Relaxed point defects in SrCaMgP2 (Cmc21)

Each is one defect in a periodic cell, named by the atoms that it adds and removes. Nearby atoms may have rearranged, and its site needn't be the most stable one. Unless it was free, the lattice is the bulk crystal's, which may come from another functional.

One interstitial N atom (Ca10Mg10NP20Sr10, charge +1, atomic moments summing to 1 μB), loosely relaxed in r2SCAN+rVV10:
51
Lattice="8.5269 0 -6.9672 2.1317 -8.2881 6.9672 -2.1317 -8.2881 -6.9672" pbc="T T T"
Ca 6.413 -7.726 -11.689
Sr 6.41 -11.579 -10.409
P 4.277 -9.219 -10.245
P 6.412 -5.482 -9.954
Mg 4.266 -6.685 -9.31
Ca 2.135 -8.773 -8.218
Ca 6.42 -8.776 -8.229
Sr 4.263 -13.203 -6.946
Sr 8.53 -13.218 -6.946
Sr 1.968 -5.127 -6.878
Sr 6.566 -5.123 -6.886
P -0.027 -7.367 -6.781
P 8.576 -7.362 -6.788
P 4.282 -7.33 -6.759
P 2.121 -11.044 -6.504
P 6.421 -11.041 -6.516
P 8.451 -2.767 -6.533
Mg -0.036 -9.863 -5.854
Mg 4.278 -9.862 -5.849
Mg 8.569 -9.86 -5.837
Mg 6.412 -1.437 -5.82
Ca 2.142 -7.839 -4.738
Ca 6.404 -7.825 -4.722
Sr 6.403 -11.61 -3.484
Sr 4.263 -3.253 -3.491
Sr 2.143 -11.605 -3.436
Sr -0.005 -3.284 -3.406
P 0.004 -9.219 -3.296
P 4.283 -9.229 -3.265
P 8.52 -9.204 -3.271
P 2.142 -5.462 -3.115
P 6.391 -5.463 -3.087
P 4.272 -13.777 -3
Mg 2.131 -14.987 -2.389
Mg 0.033 -6.702 -2.404
Mg 4.255 -6.665 -2.422
Mg 8.528 -6.656 -2.396
Ca 2.157 -8.785 -1.265
Ca 6.397 -8.675 -1.229
Sr 2.145 -4.925 -0.006
P 6.386 -11.361 0.094
P 4.248 -7.263 0.167
P 8.549 -7.26 0.182
P 2.213 -11.055 0.466
N 6.403 -9.955 0.968
Mg 4.261 -9.723 1.151
Ca 6.406 -7.776 2.206
Ca 2.121 -7.722 2.23
P 4.256 -9.21 3.69
P 2.142 -5.468 3.938
Ca 2.109 -8.747 5.704

One interstitial N atom (Ca20Mg20NP40Sr20, atomic moments summing to 0.5 μB), relaxed in r2SCAN+rVV10:
101
Lattice="0 0 -13.9344 10.6586 8.2881 -6.9672 10.6586 -8.2881 -6.9672" pbc="T T T"
P 19.19 -0.951 -24.221
P 17.056 2.759 -23.917
Mg 19.189 1.55 -23.283
Mg 14.92 1.557 -23.273
Ca 12.786 -0.533 -22.18
Ca 17.053 -0.533 -22.179
Sr 14.919 -4.968 -20.856
Sr 12.682 3.171 -20.832
Sr 17.155 3.169 -20.834
P 10.639 0.896 -20.718
P 14.918 0.898 -20.723
P 19.197 0.896 -20.72
P 10.724 5.506 -20.464
P 12.78 -2.799 -20.447
P 17.056 -2.799 -20.448
Mg 10.645 -1.607 -19.788
Mg 14.919 -1.605 -19.801
Mg 19.193 -1.606 -19.79
Ca 10.637 -7.75 -18.686
Ca 12.792 0.44 -18.681
Ca 17.048 0.445 -18.682
Ca 8.516 0.478 -18.682
Sr 12.79 -3.339 -17.363
Sr 6.395 4.964 -17.397
Sr 10.667 4.974 -17.392
Sr 8.51 -3.333 -17.349
P 10.652 -0.958 -17.233
P 14.922 -0.958 -17.235
P 19.19 -0.958 -17.233
P 6.395 -0.937 -17.21
P 8.535 2.79 -17.006
P 12.797 2.797 -17.045
P 17.045 2.798 -17.04
P 10.653 -5.508 -16.943
Mg 10.67 1.58 -16.351
Mg 14.921 1.596 -16.356
Mg 19.171 1.58 -16.35
Mg 6.394 1.586 -16.323
Ca 8.524 -0.482 -15.204
Ca 12.789 -0.502 -15.212
Ca 17.053 -0.502 -15.211
Ca 10.663 7.771 -15.188
Ca 4.262 -0.5 -15.115
Sr 10.655 -4.985 -13.871
P 4.263 -3.102 -13.86
Sr 8.541 3.334 -13.927
Sr 12.806 3.331 -13.945
Sr 17.032 3.33 -13.941
P 14.918 0.946 -13.78
P 2.086 1.011 -13.763
P 6.433 1.01 -13.761
P 10.666 0.952 -13.773
P 19.172 0.952 -13.773
P 8.456 -2.783 -13.5
P 12.773 -2.787 -13.503
P 17.063 -2.787 -13.503
P 10.67 5.487 -13.474
N 4.259 -1.659 -12.96
Mg 10.632 -1.574 -12.851
Mg 19.206 -1.574 -12.85
Mg 14.918 -1.581 -12.848
Mg 2.139 -1.455 -12.807
Mg 6.382 -1.458 -12.812
Ca 10.665 -7.81 -11.717
Ca 4.262 0.441 -11.74
Ca 8.544 0.539 -11.718
Ca 12.787 0.506 -11.728
Ca 17.051 0.504 -11.73
Sr 4.262 -3.278 -10.699
Sr 8.517 -3.315 -10.429
Sr 12.79 -3.324 -10.427
Sr 6.395 4.948 -10.396
Sr 10.673 4.955 -10.384
P 6.429 -0.95 -10.253
P 10.65 -0.954 -10.286
P 14.92 -0.954 -10.288
Sr 14.921 4.964 -10.344
P 2.094 -0.951 -10.249
P 10.649 -5.499 -10.04
P 4.263 2.77 -10.014
P 8.53 2.78 -9.973
P 12.785 2.76 -9.981
Mg 10.651 1.549 -9.347
Mg 2.139 1.562 -9.343
Mg 6.385 1.562 -9.342
Ca 4.262 -0.57 -8.238
Ca 8.518 -0.521 -8.22
Ca 10.659 7.804 -8.237
Sr 10.637 -4.953 -6.961
Sr 4.26 3.307 -6.932
Sr 8.523 3.305 -6.899
P 2.142 0.924 -6.781
P 6.381 0.924 -6.781
P 4.26 -2.798 -6.464
P 8.508 -2.801 -6.504
Mg 2.136 -1.59 -5.833
Mg 6.385 -1.589 -5.832
Ca 4.261 0.483 -4.724
P 2.129 -0.937 -3.277
P 4.264 2.794 -3.044
Mg 2.13 1.587 -2.39

One interstitial B atom (BCa10Mg10P20Sr10, charge -3), loosely relaxed in r2SCAN+rVV10:
51
Lattice="8.5269 0 -6.9672 2.1317 -8.2881 6.9672 -2.1317 -8.2881 -6.9672" pbc="T T T"
Ca 6.347 -7.844 -11.717
Sr 6.358 -11.525 -10.306
P 4.282 -9.119 -10.163
P 6.467 -5.502 -10.167
Mg 4.284 -6.493 -9.281
Ca 2.145 -8.685 -8.213
Ca 6.386 -8.653 -8.227
Sr 4.257 -13.268 -6.876
Sr 2.264 -4.797 -6.889
P 0.006 -7.304 -6.762
P 8.53 -7.284 -6.788
P 6.392 -11.018 -6.651
P 4.275 -7.293 -6.745
Sr 6.363 -4.9 -6.744
P 2.138 -11.033 -6.502
P 8.532 -2.715 -6.417
B 4.213 -2.753 -5.991
Mg 4.271 -9.808 -5.876
Mg 8.53 -9.795 -5.915
Mg 0.026 -9.815 -5.83
Mg 6.234 -1.705 -5.749
Ca 2.132 -7.672 -4.74
Ca 6.413 -7.737 -4.71
Sr 6.433 -11.631 -3.594
Sr 2.166 -11.547 -3.38
P 8.562 -9.134 -3.377
Sr 4.236 -3.241 -3.366
P 0.023 -9.19 -3.276
P 4.232 -9.14 -3.337
P 4.214 -13.786 -3.124
P 6.415 -5.463 -2.996
P 2.136 -5.474 -2.938
Mg -0.008 -6.659 -2.386
Mg 2.115 -14.949 -2.349
Mg 4.289 -6.66 -2.335
Mg 8.525 -6.682 -2.346
Ca 6.374 -8.856 -1.22
Ca 2.167 -8.7 -1.246
P 6.578 -11.481 -0.859
Sr 0.037 -13.247 0.122
Sr 2.111 -4.919 0.097
P 4.267 -7.29 0.208
P 8.534 -7.312 0.199
P 2.123 -11.004 0.426
Mg 4.364 -9.935 1.24
Ca 6.408 -7.831 2.235
Ca 2.166 -7.748 2.234
Sr 2.14 -11.565 3.515
P 4.206 -9.155 3.767
P 2.123 -5.429 3.951
Ca 2.091 -8.781 5.763

One interstitial B atom (BCa20Mg20P40Sr20, charge +3), relaxed in r2SCAN+rVV10:
101
Lattice="0 0 -13.9344 10.6586 8.2881 -6.9672 10.6586 -8.2881 -6.9672" pbc="T T T"
Sr 17.022 -3.277 -24.332
P 19.186 -0.941 -24.146
P 17.056 2.8 -23.884
Mg 14.924 1.599 -23.229
Mg 19.185 1.591 -23.232
Ca 17.054 -0.47 -22.138
Ca 12.829 -0.432 -22.11
Sr 14.936 -4.928 -20.93
Sr 10.728 -5.051 -20.756
Sr 12.792 3.336 -20.761
P 10.663 0.907 -20.693
P 14.926 0.956 -20.676
P 19.186 0.985 -20.67
Sr 17.032 3.312 -20.743
P 12.786 -2.776 -20.493
P 17.054 -2.76 -20.449
P 10.678 5.529 -20.383
Mg 10.662 -1.609 -19.816
Mg 14.922 -1.583 -19.789
Mg 19.188 -1.561 -19.771
Ca 8.525 0.441 -18.684
Ca 12.798 0.457 -18.673
Ca 10.662 -7.813 -18.635
Ca 17.053 0.463 -18.646
Sr 8.527 -3.379 -17.542
Sr 12.805 -3.339 -17.366
Sr 17.047 -3.3 -17.359
Sr 14.938 4.931 -17.353
Sr 10.693 5.013 -17.362
P 6.428 -0.99 -17.215
P 10.63 -0.99 -17.217
P 14.909 -0.97 -17.221
P 19.189 -0.975 -17.203
P 8.529 2.795 -17.117
P 12.8 2.789 -17.034
P 10.656 -5.49 -16.922
P 17.037 2.714 -16.902
Mg 6.394 1.587 -16.392
Mg 10.663 1.586 -16.402
Mg 14.897 1.546 -16.311
Mg 19.186 1.45 -16.268
Ca 4.256 -0.507 -15.219
Ca 8.53 -0.48 -15.201
Ca 12.802 -0.502 -15.219
Ca 17.033 -0.516 -15.157
Ca 10.661 7.819 -15.168
Sr 8.527 3.526 -14.204
Sr 12.779 3.364 -13.975
Sr 10.681 -4.974 -13.784
Sr 14.924 -4.946 -13.81
P 6.395 1.019 -13.816
P 10.663 1.024 -13.819
Sr 16.987 3.234 -13.794
P 2.165 0.942 -13.73
P 14.89 0.949 -13.734
P 19.183 0.932 -13.695
P 4.288 -2.769 -13.462
P 12.767 -2.766 -13.468
P 10.661 5.526 -13.483
P 17.031 -2.758 -13.421
Mg 6.324 -1.442 -12.908
Mg 10.734 -1.439 -12.907
P 8.53 -2.599 -12.83
Mg 2.163 -1.559 -12.801
Mg 14.891 -1.554 -12.804
Mg 19.183 -1.563 -12.788
Ca 8.531 1.117 -11.885
Ca 10.663 -7.821 -11.679
Ca 17.048 0.479 -11.665
Ca 4.236 0.585 -11.739
Ca 12.817 0.6 -11.74
B 8.528 -1.411 -11.255
Sr 12.777 -3.362 -10.395
P 6.804 -0.887 -10.443
P 10.253 -0.884 -10.446
Sr 14.911 4.949 -10.4
Sr 10.672 4.987 -10.39
P 2.221 -0.922 -10.239
P 14.831 -0.924 -10.242
P 10.678 -5.578 -9.928
P 4.296 2.749 -9.941
P 12.762 2.752 -9.928
P 8.53 2.928 -9.79
Sr 8.532 -3.63 -9.736
Mg 2.129 1.599 -9.302
Mg 6.449 1.678 -9.232
Mg 10.609 1.683 -9.225
Ca 4.224 -0.435 -8.183
Ca 8.53 -0.399 -8.175
Ca 10.681 7.77 -8.187
P 6.387 0.906 -6.761
P 2.13 0.96 -6.743
Sr 8.525 3.361 -6.728
P 4.267 -2.779 -6.562
P 8.525 -2.814 -6.623
Mg 2.136 -1.58 -5.855
Mg 6.388 -1.609 -5.882
Ca 4.257 0.466 -4.734
P 2.148 -0.969 -3.285
P 4.258 2.789 -3.088
Mg 2.158 1.545 -2.369

One interstitial B atom (BCa20Mg20P40Sr20, charge +1), relaxed in r2SCAN+rVV10:
101
Lattice="0 0 -13.9344 10.6586 8.2881 -6.9672 10.6586 -8.2881 -6.9672" pbc="T T T"
P 19.182 -0.94 -24.176
P 17.061 2.782 -23.903
Mg 19.183 1.571 -23.253
Mg 14.921 1.603 -23.224
Ca 12.793 -0.512 -22.142
Ca 17.049 -0.512 -22.142
Sr 10.644 -4.966 -20.848
Sr 12.653 3.192 -20.775
Sr 17.175 3.198 -20.772
P 10.645 0.911 -20.685
P 14.918 0.934 -20.68
P 19.193 0.916 -20.686
P 12.786 -2.798 -20.424
P 17.052 -2.797 -20.426
P 10.665 5.486 -20.424
Mg 10.651 -1.602 -19.765
Mg 14.92 -1.595 -19.77
Mg 19.188 -1.6 -19.766
Ca 8.527 0.484 -18.658
Ca 10.615 -7.743 -18.643
Ca 12.796 0.453 -18.642
Ca 17.046 0.455 -18.644
Sr 8.508 -3.321 -17.357
Sr 12.788 -3.328 -17.343
Sr 6.389 4.966 -17.34
Sr 10.651 4.976 -17.326
P 6.383 -0.95 -17.238
P 10.658 -0.953 -17.205
P 14.922 -0.96 -17.2
P 19.186 -0.952 -17.206
P 8.536 2.787 -16.96
P 12.798 2.798 -16.991
P 17.047 2.799 -16.991
P 10.643 -5.482 -16.932
Mg 6.424 1.583 -16.309
Mg 10.666 1.574 -16.306
Mg 14.922 1.575 -16.307
Mg 19.177 1.574 -16.306
Ca 4.265 -0.367 -15.257
Ca 8.531 -0.516 -15.181
Ca 12.792 -0.512 -15.166
Ca 17.051 -0.512 -15.166
Ca 10.647 7.792 -15.166
P 4.241 -3.16 -14.479
Sr 14.916 -4.947 -13.894
Sr 8.536 3.325 -13.881
Sr 12.762 3.3 -13.891
Sr 10.673 -4.967 -13.845
Sr 4.262 3.305 -13.813
P 2.118 0.925 -13.727
P 6.406 0.93 -13.727
P 10.658 0.938 -13.737
P 19.181 0.938 -13.737
P 14.92 0.954 -13.733
P 8.512 -2.804 -13.456
P 10.661 5.496 -13.474
P 12.787 -2.783 -13.449
P 17.05 -2.785 -13.45
B 4.273 -2.242 -13.025
Mg 10.651 -1.578 -12.796
Mg 14.92 -1.57 -12.797
Mg 19.187 -1.578 -12.798
Mg 2.03 -1.509 -12.733
Mg 6.502 -1.5 -12.721
Ca 10.656 -7.804 -11.692
Ca 4.264 0.42 -11.687
Ca 12.796 0.502 -11.685
Ca 17.047 0.503 -11.684
Ca 8.571 0.552 -11.674
Sr 14.92 4.923 -10.562
Sr 8.537 -3.311 -10.357
Sr 12.795 -3.322 -10.374
Sr 6.398 4.962 -10.38
Sr 10.678 4.967 -10.389
P 2.091 -0.924 -10.202
P 6.439 -0.918 -10.195
P 10.661 -0.937 -10.241
P 14.922 -0.937 -10.235
Sr 4.266 -3.24 -10.13
P 10.651 -5.503 -9.992
P 4.264 2.76 -9.994
P 8.544 2.809 -9.96
P 12.782 2.78 -9.968
Mg 2.11 1.597 -9.328
Mg 6.417 1.6 -9.326
Mg 10.66 1.571 -9.318
Ca 8.538 -0.497 -8.198
Ca 4.263 -0.395 -8.207
Ca 10.652 7.775 -8.215
Sr 6.419 -4.989 -6.921
Sr 8.51 3.321 -6.877
P 2.122 0.962 -6.756
P 6.399 0.963 -6.754
P 4.261 -2.788 -6.638
P 8.519 -2.794 -6.506
Mg 2.139 -1.572 -5.886
Mg 6.384 -1.573 -5.886
Ca 4.262 0.532 -4.734
P 2.145 -0.948 -3.304
P 4.264 2.765 -2.959
Mg 2.103 1.582 -2.374

One interstitial B atom (BCa20Mg20P40Sr20, charge -1, atomic moments summing to 0.8 μB), relaxed in r2SCAN+rVV10:
101
Lattice="0 0 -13.9344 10.6586 8.2881 -6.9672 10.6586 -8.2881 -6.9672" pbc="T T T"
P 19.184 -0.951 -24.183
P 17.077 2.756 -23.986
Mg 19.181 1.579 -23.288
Mg 14.916 1.655 -23.238
Ca 12.795 -0.487 -22.157
Ca 17.043 -0.48 -22.155
Sr 10.656 -4.98 -20.837
Sr 12.751 3.29 -20.775
P 10.652 0.936 -20.709
P 14.915 0.929 -20.694
P 19.181 0.949 -20.71
P 17.052 -2.789 -20.452
P 12.785 -2.791 -20.448
P 10.666 5.508 -20.421
Mg 10.65 -1.583 -19.79
Mg 14.92 -1.583 -19.792
Mg 19.185 -1.575 -19.791
Ca 10.667 -7.798 -18.667
Ca 8.523 0.516 -18.673
Ca 12.785 0.481 -18.659
Ca 17.054 0.495 -18.665
Sr 8.493 -3.311 -17.369
Sr 12.79 -3.314 -17.367
Sr 17.054 -3.311 -17.369
P 6.404 -0.913 -17.271
Sr 6.399 4.971 -17.347
Sr 10.664 4.975 -17.339
P 14.921 -0.951 -17.22
P 10.648 -0.95 -17.223
P 19.19 -0.945 -17.225
P 10.645 -5.478 -16.974
P 8.531 2.795 -16.953
P 12.785 2.773 -16.952
P 17.055 2.774 -16.944
Mg 6.394 1.578 -16.301
Mg 10.65 1.569 -16.296
Mg 14.918 1.576 -16.299
Mg 19.19 1.57 -16.294
Ca 4.27 -0.528 -15.195
Ca 8.5 -0.514 -15.176
Ca 12.783 -0.5 -15.186
Ca 17.056 -0.498 -15.186
Ca 10.643 7.809 -15.181
P 4.211 -3.211 -14.671
Sr 10.645 -4.949 -13.879
Sr 14.916 -4.947 -13.895
Sr 8.523 3.315 -13.876
Sr 12.773 3.303 -13.869
Sr 17.06 3.302 -13.863
Sr 6.392 -4.969 -13.829
Sr 4.26 3.291 -13.845
P 2.129 0.923 -13.74
P 6.396 0.932 -13.735
P 10.647 0.932 -13.74
P 14.916 0.936 -13.739
P 19.19 0.93 -13.738
P 8.509 -2.781 -13.454
P 12.781 -2.78 -13.47
P 17.052 -2.779 -13.468
P 10.657 5.504 -13.488
B 4.28 -2.562 -12.975
Mg 10.643 -1.58 -12.809
Mg 14.917 -1.581 -12.809
Mg 19.192 -1.58 -12.809
Mg 2.167 -1.62 -12.739
Mg 6.37 -1.606 -12.718
Ca 10.656 -7.768 -11.706
Ca 4.262 0.421 -11.703
Ca 8.519 0.505 -11.697
Ca 12.787 0.469 -11.703
Ca 17.049 0.473 -11.704
Sr 14.916 4.922 -10.547
Sr 8.519 -3.317 -10.367
Sr 12.782 -3.317 -10.384
Sr 10.688 4.977 -10.399
P 10.652 -0.951 -10.251
Sr 4.265 -3.257 -10.243
P 2.091 -0.9 -10.193
P 6.436 -0.89 -10.19
P 14.921 -0.942 -10.246
P 12.756 2.748 -10.05
P 10.654 -5.494 -9.98
P 4.262 2.782 -10.013
P 8.537 2.816 -9.998
Mg 10.653 1.576 -9.35
Mg 2.112 1.604 -9.343
Mg 6.412 1.608 -9.339
Ca 8.535 -0.485 -8.21
Ca 4.26 -0.409 -8.22
Ca 10.681 7.775 -8.212
Sr 8.531 3.337 -6.906
P 2.119 0.989 -6.773
P 6.397 0.987 -6.771
P 4.258 -2.767 -6.623
P 8.517 -2.789 -6.52
Mg 6.385 -1.553 -5.89
Mg 2.132 -1.55 -5.891
Ca 4.259 0.534 -4.733
P 2.119 -0.91 -3.338
P 4.263 2.802 -3.003
Mg 2.132 1.575 -2.367

One interstitial B atom (BCa20Mg20P40Sr20, charge -2, atomic moments summing to 0.4 μB), relaxed in r2SCAN+rVV10:
101
Lattice="0 0 -13.9344 10.6586 8.2881 -6.9672 10.6586 -8.2881 -6.9672" pbc="T T T"
Sr 17.046 -3.299 -24.31
P 19.184 -0.936 -24.191
P 17.036 2.777 -23.994
Mg 14.928 1.602 -23.301
Ca 12.796 -0.458 -22.161
Ca 17.065 -0.441 -22.169
Sr 14.914 -4.958 -20.857
Sr 12.809 3.345 -20.886
Sr 10.66 -4.972 -20.837
P 19.197 0.932 -20.702
P 10.653 1.009 -20.733
P 14.924 0.971 -20.729
P 12.781 -2.769 -20.47
P 17.042 -2.775 -20.48
P 10.648 5.514 -20.452
Mg 14.915 -1.553 -19.807
Mg 19.167 -1.573 -19.805
Mg 10.653 -1.528 -19.839
Ca 10.65 -7.82 -18.686
Ca 8.528 0.543 -18.666
Ca 17.039 0.549 -18.687
Ca 12.787 0.55 -18.689
Sr 8.568 -3.35 -17.486
Sr 12.736 -3.296 -17.362
Sr 17.037 -3.298 -17.392
Sr 10.657 4.97 -17.368
P 6.377 -0.905 -17.263
P 10.68 -0.864 -17.314
P 14.91 -0.93 -17.241
P 19.175 -0.945 -17.233
P 10.712 -5.552 -17.06
P 8.518 2.823 -16.951
P 12.786 2.811 -16.946
P 17.038 2.766 -16.907
Mg 8.546 -6.587 -16.26
Mg 6.395 1.59 -16.294
Mg 10.641 1.58 -16.303
Mg 14.899 1.574 -16.287
Mg 19.181 1.586 -16.307
Ca 8.496 -0.566 -15.167
Ca 4.283 -0.494 -15.183
Ca 12.751 -0.516 -15.182
Ca 17.039 -0.482 -15.203
Ca 10.647 7.796 -15.205
P 8.842 -3.21 -14.681
Sr 14.916 -4.948 -13.876
Sr 6.528 -4.816 -13.87
Sr 12.782 3.305 -13.861
Sr 10.755 -5.064 -13.793
P 2.127 0.947 -13.756
P 10.652 0.931 -13.757
P 19.179 0.939 -13.751
Sr 8.512 3.283 -13.845
Sr 17.044 3.313 -13.845
P 14.905 0.929 -13.74
P 6.361 0.964 -13.735
P 4.237 -2.77 -13.503
P 17.044 -2.773 -13.485
P 10.649 5.504 -13.48
P 12.781 -2.772 -13.439
B 8.38 -2.547 -12.997
Mg 10.527 -1.675 -12.848
Mg 2.132 -1.572 -12.835
Mg 14.913 -1.575 -12.807
Mg 19.173 -1.576 -12.819
Mg 6.369 -1.627 -12.677
Ca 10.653 -7.822 -11.703
Ca 8.524 0.392 -11.733
Ca 4.258 0.525 -11.705
Ca 12.745 0.458 -11.722
Ca 17.056 0.491 -11.7
Sr 4.282 -3.331 -10.422
Sr 12.757 -3.291 -10.373
Sr 10.651 4.973 -10.405
Sr 8.484 -3.253 -10.323
P 2.134 -0.96 -10.268
P 14.921 -0.94 -10.254
P 6.328 -0.877 -10.183
P 10.686 -0.896 -10.217
P 10.655 -5.516 -10.009
P 4.245 2.833 -10.001
P 8.51 2.793 -10.036
P 12.792 2.808 -10.037
Mg 2.139 1.566 -9.373
Mg 10.659 1.604 -9.372
Mg 6.368 1.611 -9.347
Ca 4.256 -0.504 -8.216
Ca 8.522 -0.423 -8.237
Ca 10.654 7.799 -8.228
Sr 8.518 3.343 -6.946
P 2.149 0.91 -6.791
P 6.385 0.987 -6.77
P 8.526 -2.757 -6.616
P 4.265 -2.79 -6.502
Mg 2.134 -1.588 -5.856
Mg 6.405 -1.556 -5.875
Ca 4.264 0.514 -4.74
Sr 4.296 -3.305 -3.42
P 2.129 -0.944 -3.295
P 4.253 2.805 -3.036
Mg 2.131 1.581 -2.379

One interstitial B atom (BCa20Mg20P40Sr20, atomic moments summing to 0.4 μB), relaxed in r2SCAN+rVV10:
101
Lattice="0 0 -13.9344 10.6586 8.2881 -6.9672 10.6586 -8.2881 -6.9672" pbc="T T T"
P 19.184 -0.947 -24.183
P 17.07 2.771 -23.941
Mg 19.18 1.576 -23.265
Mg 14.925 1.624 -23.23
Ca 12.797 -0.511 -22.151
Ca 17.047 -0.499 -22.145
Sr 10.651 -4.968 -20.85
Sr 12.686 3.208 -20.803
Sr 17.088 3.265 -20.759
P 10.651 0.919 -20.692
P 14.911 0.921 -20.685
P 19.183 0.932 -20.699
P 12.785 -2.796 -20.433
P 17.052 -2.798 -20.439
P 10.681 5.499 -20.432
Mg 10.651 -1.597 -19.771
Mg 14.92 -1.595 -19.78
Mg 19.186 -1.589 -19.783
Ca 10.638 -7.768 -18.66
Ca 8.519 0.495 -18.662
Ca 17.05 0.469 -18.656
Ca 12.794 0.458 -18.643
Sr 8.502 -3.321 -17.358
Sr 12.789 -3.323 -17.355
Sr 6.397 4.964 -17.345
Sr 10.66 4.973 -17.344
P 10.65 -0.953 -17.211
P 14.926 -0.96 -17.208
P 19.186 -0.951 -17.219
P 6.386 -0.942 -17.24
P 10.646 -5.486 -16.95
P 8.53 2.783 -16.955
P 12.798 2.789 -16.979
P 17.054 2.781 -16.965
Mg 6.397 1.57 -16.295
Mg 10.661 1.572 -16.304
Mg 14.922 1.574 -16.303
Mg 19.184 1.571 -16.304
Ca 4.235 -0.477 -15.2
Ca 8.516 -0.515 -15.172
Ca 12.789 -0.511 -15.179
Ca 17.056 -0.505 -15.175
Ca 10.645 7.798 -15.182
P 4.209 -3.188 -14.56
Sr 10.656 -4.96 -13.863
Sr 14.919 -4.95 -13.895
Sr 8.531 3.317 -13.882
Sr 12.77 3.307 -13.889
Sr 17.064 3.299 -13.87
Sr 4.256 3.295 -13.832
P 2.106 0.95 -13.74
P 6.402 0.927 -13.726
P 10.66 0.936 -13.739
P 14.915 0.943 -13.735
P 19.186 0.935 -13.74
P 12.786 -2.783 -13.461
P 17.056 -2.785 -13.46
P 10.659 5.499 -13.487
P 8.515 -2.795 -13.45
B 4.317 -2.366 -12.998
Mg 10.651 -1.579 -12.801
Mg 14.922 -1.578 -12.803
Mg 19.195 -1.58 -12.808
Mg 2.111 -1.526 -12.783
Mg 6.458 -1.551 -12.696
Ca 10.654 -7.784 -11.704
Ca 4.269 0.408 -11.704
Ca 8.552 0.535 -11.684
Ca 12.796 0.486 -11.691
Ca 17.052 0.489 -11.695
Sr 14.911 4.93 -10.542
Sr 8.531 -3.314 -10.359
Sr 12.79 -3.319 -10.384
Sr 6.401 4.965 -10.39
Sr 10.681 4.974 -10.396
Sr 4.292 -3.249 -10.192
P 2.098 -0.927 -10.22
P 6.45 -0.899 -10.181
P 10.659 -0.941 -10.244
P 14.926 -0.939 -10.241
P 10.65 -5.494 -9.994
P 4.266 2.767 -10.007
P 8.544 2.812 -9.976
P 12.773 2.766 -10
Mg 2.116 1.593 -9.346
Mg 6.417 1.604 -9.329
Mg 10.656 1.57 -9.332
Ca 8.537 -0.49 -8.195
Ca 4.262 -0.407 -8.215
Ca 10.662 7.783 -8.224
Sr 8.525 3.325 -6.89
P 2.12 0.973 -6.777
P 6.395 0.972 -6.757
P 4.257 -2.778 -6.623
P 8.515 -2.791 -6.507
Mg 2.132 -1.557 -5.891
Mg 6.381 -1.565 -5.88
Ca 4.254 0.529 -4.726
P 2.118 -0.92 -3.33
P 4.263 2.788 -2.986
Mg 2.116 1.584 -2.375

One interstitial B atom (BCa20Mg20P40Sr20, charge +2, atomic moments summing to 0.4 μB), relaxed in r2SCAN+rVV10:
101
Lattice="0 0 -13.9344 10.6586 8.2881 -6.9672 10.6586 -8.2881 -6.9672" pbc="T T T"
Sr 17.02 -3.27 -24.337
P 19.185 -0.932 -24.151
P 17.054 2.8 -23.88
Mg 14.914 1.601 -23.23
Mg 19.184 1.594 -23.232
Ca 17.048 -0.463 -22.138
Ca 12.795 -0.447 -22.126
Sr 14.933 -4.929 -20.925
Sr 10.713 -5.034 -20.789
Sr 12.795 3.344 -20.775
P 10.658 0.916 -20.7
P 14.916 0.957 -20.681
P 19.184 0.977 -20.673
P 12.784 -2.777 -20.482
P 17.05 -2.756 -20.452
P 10.68 5.54 -20.39
Mg 10.657 -1.603 -19.814
Mg 14.914 -1.576 -19.791
Mg 19.185 -1.559 -19.774
Ca 8.526 0.453 -18.688
Ca 12.788 0.469 -18.677
Ca 10.668 -7.798 -18.638
Ca 17.047 0.47 -18.648
Sr 8.528 -3.37 -17.523
Sr 12.801 -3.334 -17.363
Sr 17.045 -3.294 -17.357
Sr 14.955 4.944 -17.355
Sr 10.695 5.021 -17.369
P 6.428 -0.98 -17.221
P 10.629 -0.98 -17.223
P 14.902 -0.962 -17.22
P 19.188 -0.965 -17.205
P 8.528 2.816 -17.125
P 12.795 2.797 -17.03
P 10.658 -5.488 -16.911
P 17.032 2.711 -16.902
Mg 6.404 1.593 -16.39
Mg 10.65 1.591 -16.396
Mg 19.185 1.474 -16.273
Mg 14.89 1.553 -16.308
Ca 4.269 -0.497 -15.212
Ca 8.529 -0.514 -15.169
Ca 12.786 -0.494 -15.212
Ca 17.031 -0.498 -15.162
Ca 10.665 7.827 -15.171
Sr 8.525 3.507 -14.187
Sr 12.78 3.362 -13.965
Sr 6.392 -4.955 -13.771
Sr 10.657 -4.956 -13.772
Sr 14.92 -4.94 -13.821
P 6.399 1.028 -13.824
P 10.655 1.032 -13.826
Sr 16.999 3.252 -13.821
P 19.183 0.939 -13.699
P 2.168 0.951 -13.73
P 14.883 0.956 -13.731
P 4.299 -2.752 -13.456
P 12.753 -2.751 -13.462
P 10.661 5.531 -13.485
P 17.029 -2.746 -13.427
P 8.528 -2.663 -12.892
Mg 6.365 -1.433 -12.885
Mg 10.69 -1.431 -12.884
Mg 19.184 -1.554 -12.792
Mg 2.168 -1.549 -12.802
Mg 14.884 -1.547 -12.804
Ca 8.529 1.097 -11.855
Ca 10.666 -7.819 -11.683
Ca 17.041 0.491 -11.671
Ca 4.268 0.578 -11.731
Ca 12.784 0.59 -11.732
B 8.528 -1.374 -11.325
Sr 12.754 -3.345 -10.395
P 6.762 -0.901 -10.416
P 10.296 -0.897 -10.419
Sr 10.67 4.992 -10.388
Sr 14.914 4.956 -10.398
P 2.219 -0.918 -10.24
P 14.833 -0.918 -10.242
P 10.68 -5.579 -9.936
P 4.295 2.763 -9.946
P 12.763 2.767 -9.937
Sr 8.526 -3.577 -9.847
P 8.528 2.951 -9.787
Mg 2.139 1.601 -9.301
Mg 6.454 1.662 -9.259
Mg 10.602 1.666 -9.256
Ca 4.257 -0.45 -8.198
Ca 8.53 -0.433 -8.194
Ca 10.682 7.786 -8.191
P 6.391 0.914 -6.767
P 2.137 0.96 -6.749
Sr 8.524 3.361 -6.736
P 8.525 -2.821 -6.609
P 4.267 -2.777 -6.549
Mg 2.14 -1.573 -5.859
Mg 6.395 -1.603 -5.881
Ca 4.265 0.475 -4.74
P 2.152 -0.961 -3.286
P 4.26 2.798 -3.09
Mg 2.162 1.553 -2.372
